Relaxed surfaces of MnSc2O4 (Fd-3m)

Miller indices refer to the conventional cell with roughly a = 8.8 Å. A slab's termination, or an adsorbate's site, needn't be the most stable one. Unless it was free, the lattice is the bulk crystal's, which may come from another functional.

A (100) slab (12 Mn, 48 O and 24 Sc atoms), relaxed in r2SCAN:
84
Lattice="6.2395 0 0 0 12.479 0 0 0 28.3292" pbc="T T F"
O 0 0.21 7.509
O 0 2.939 7.513
Sc 1.538 1.573 7.62
Sc 4.702 1.573 7.62
O 3.12 0.24 7.706
O 3.12 2.905 7.704
Mn 0 4.308 8.863
Mn 0 11.347 8.885
O 1.67 1.57 9.694
O 4.57 1.57 9.694
Sc 3.12 3.151 9.685
O 1.75 7.806 9.725
O 4.49 7.806 9.725
Sc 3.12 12.466 9.687
O 1.704 4.724 9.847
O 4.536 4.724 9.847
O 1.705 10.891 9.845
O 4.534 10.891 9.845
Sc 3.12 6.341 9.858
Sc 3.12 9.273 9.852
Mn 0 7.806 10.773
Mn 0 1.546 10.898
O 3.12 3.272 11.865
O 3.12 6.111 11.88
O 3.12 9.493 11.875
O 3.12 12.334 11.867
O 0 3.262 12.049
Sc 1.563 4.673 11.967
Sc 4.676 4.673 11.967
Sc 1.56 10.927 11.966
Sc 4.679 10.927 11.966
O 0 6.098 12.056
O 0 9.504 12.057
O 0 12.334 12.055
Mn 3.12 1.565 13.031
Mn 3.12 7.805 13.085
O 1.422 4.68 14.073
O 4.817 4.68 14.073
Sc 0 6.244 14.141
O 1.425 10.919 14.068
O 4.814 10.919 14.068
Sc 0 3.12 14.165
Sc 0 9.36 14.165
Sc 0 12.476 14.188
O 1.422 1.56 14.256
O 4.817 1.56 14.256
O 1.425 7.801 14.261
O 4.814 7.801 14.261
Mn 3.12 10.914 15.245
Mn 3.12 4.675 15.298
O 0 0.142 16.273
O 0 2.978 16.281
O 0 6.385 16.274
O 0 9.215 16.272
O 3.12 0.129 16.448
Sc 1.563 1.567 16.362
Sc 4.676 1.567 16.362
Sc 1.56 7.792 16.363
Sc 4.679 7.792 16.363
O 3.12 2.968 16.464
O 3.12 6.384 16.462
O 3.12 9.226 16.454
Mn 0 4.695 17.431
Mn 0 10.913 17.556
O 1.704 1.516 18.482
O 4.536 1.516 18.482
O 1.705 7.828 18.484
O 4.535 7.828 18.484
Sc 3.12 9.446 18.478
Sc 3.12 12.378 18.47
Sc 3.12 3.088 18.645
O 1.67 4.669 18.635
O 4.57 4.669 18.635
Sc 3.12 6.253 18.642
O 1.75 10.913 18.604
O 4.49 10.913 18.604
Mn 0 7.372 19.445
Mn 0 1.932 19.466
O 3.12 3.335 20.625
O 3.12 6 20.623
Sc 1.538 4.667 20.709
Sc 4.701 4.667 20.709
O 0 3.301 20.816
O 0 6.031 20.82
